Relaxed surfaces of In2IrO6 (P42/mnm)

Miller indices refer to the conventional cell with roughly a = 4.8 Å, c = 9.9 Å. A slab's termination, or an adsorbate's site, needn't be the most stable one. Unless it was free, the lattice is the bulk crystal's, which may come from another functional.

A (110) slab (16 In, 8 Ir and 48 O atoms), relaxed in r2SCAN:
72
Lattice="6.7047 0 0 0 9.8281 0 0 0 28.1317" pbc="T T F"
O 3.352 4.914 7.174
O 0 1.468 7.76
O 0 8.36 7.76
Ir 0 0 8.85
O 1.996 0 8.825
O 4.709 0 8.825
O 2.082 3.371 8.906
O 4.623 3.371 8.906
Ir 3.352 4.914 8.892
O 2.082 6.457 8.906
O 4.623 6.457 8.906
In 3.352 1.627 9.105
In 3.352 8.201 9.105
In 0 3.162 9.239
In 0 6.666 9.239
O 0 1.387 10.303
O 0 8.441 10.303
O 0 4.914 10.39
O 3.352 4.914 10.762
O 3.352 1.515 11.186
O 3.352 8.313 11.186
O 1.252 3.421 12.309
O 5.453 3.421 12.309
O 1.252 6.407 12.309
O 5.453 6.407 12.309
O 1.489 0 12.426
Ir 3.352 0 12.43
O 5.216 0 12.426
In 0 1.643 12.38
In 3.352 3.286 12.413
Ir 0 4.914 12.367
In 3.352 6.542 12.413
In 0 8.186 12.38
O 3.352 1.517 13.666
O 3.352 8.311 13.666
O 3.352 4.914 13.851
O 0 4.914 14.281
O 0 1.517 14.466
O 0 8.311 14.466
Ir 0 0 15.702
O 1.863 0 15.706
O 4.841 0 15.706
In 0 3.286 15.719
In 0 6.542 15.719
In 3.352 1.643 15.752
O 2.101 3.421 15.822
O 4.604 3.421 15.822
Ir 3.352 4.914 15.765
O 2.101 6.407 15.822
O 4.604 6.407 15.822
In 3.352 8.186 15.752
O 0 1.515 16.946
O 0 8.313 16.946
O 0 4.914 17.37
O 3.352 4.914 17.742
O 3.352 1.387 17.829
O 3.352 8.441 17.829
In 3.352 3.162 18.893
In 3.352 6.666 18.893
In 0 1.627 19.027
In 0 8.201 19.027
O 1.271 3.371 19.226
O 5.434 3.371 19.226
Ir 0 4.914 19.24
O 1.271 6.457 19.226
O 5.434 6.457 19.226
O 1.357 0 19.306
Ir 3.352 0 19.282
O 5.348 0 19.306
O 3.352 1.468 20.372
O 3.352 8.36 20.372
O 0 4.914 20.958

A (110) slab (24 In, 12 Ir and 72 O atoms), relaxed in r2SCAN with the first 42 atoms held:
108
Lattice="6.7047 0 0 0 9.8281 0 0 0 34.8355" pbc="T T F"
O 3.352 1.499 13.643
O 3.352 8.329 13.643
O 3.352 4.914 13.874
O 0 4.914 14.258
O 0 1.499 14.489
O 0 8.329 14.489
Ir 0 0 15.742
O 1.869 0 15.742
O 4.836 0 15.742
In 3.352 1.653 15.742
In 0 3.26 15.742
O 2.099 3.416 15.742
O 4.605 3.416 15.742
Ir 3.352 4.914 15.742
O 2.099 6.412 15.742
O 4.605 6.412 15.742
In 0 6.569 15.742
In 3.352 8.175 15.742
O 0 1.499 16.995
O 0 8.329 16.995
O 0 4.914 17.226
O 3.352 4.914 17.61
O 3.352 1.499 17.841
O 3.352 8.329 17.841
O 1.484 0 19.094
Ir 3.352 0 19.094
O 5.221 0 19.094
In 0 1.653 19.094
In 3.352 3.26 19.094
O 1.253 3.416 19.094
O 5.452 3.416 19.094
Ir 0 4.914 19.094
O 1.253 6.412 19.094
O 5.452 6.412 19.094
In 3.352 6.569 19.094
In 0 8.175 19.094
O 3.352 1.499 20.347
O 3.352 8.329 20.347
O 3.352 4.914 20.578
O 0 4.914 20.962
O 0 1.499 21.192
O 0 8.329 21.192
O 3.352 4.914 7.173
O 0 1.47 7.762
O 0 8.358 7.762
O 1.996 0 8.813
O 4.709 0 8.813
Ir 0 0 8.85
O 2.08 3.374 8.906
O 4.624 3.374 8.906
Ir 3.352 4.914 8.891
O 2.08 6.454 8.906
O 4.624 6.454 8.906
In 3.352 1.627 9.083
In 3.352 8.201 9.083
In 0 3.161 9.249
In 0 6.667 9.249
O 0 1.382 10.305
O 0 8.446 10.305
O 0 4.914 10.407
O 3.352 4.914 10.765
O 3.352 1.512 11.161
O 3.352 8.316 11.161
O 1.255 3.411 12.316
O 5.45 3.411 12.316
O 1.255 6.417 12.316
O 5.45 6.417 12.316
O 1.488 0 12.41
Ir 3.352 0 12.405
O 5.217 0 12.41
In 0 1.642 12.394
In 3.352 3.274 12.391
Ir 0 4.914 12.381
In 3.352 6.554 12.391
In 0 8.186 12.394
Ir 0 0 22.43
O 1.864 0 22.425
O 4.84 0 22.425
In 3.352 1.642 22.442
In 0 3.275 22.445
In 0 6.554 22.445
In 3.352 8.187 22.442
O 2.098 3.411 22.519
O 4.607 3.411 22.519
Ir 3.352 4.914 22.454
O 2.098 6.417 22.519
O 4.607 6.417 22.519
O 0 1.512 23.675
O 0 8.316 23.675
O 0 4.914 24.071
O 3.352 4.914 24.428
O 3.352 1.382 24.531
O 3.352 8.446 24.531
In 3.352 3.161 25.587
In 3.352 6.667 25.587
In 0 1.627 25.752
In 0 8.201 25.752
O 1.272 3.374 25.929
O 5.433 3.374 25.929
Ir 0 4.914 25.945
O 1.272 6.454 25.929
O 5.433 6.454 25.929
O 1.357 0 26.023
Ir 3.352 0 25.985
O 5.348 0 26.023
O 3.352 1.47 27.074
O 3.352 8.358 27.074
O 0 4.914 27.662
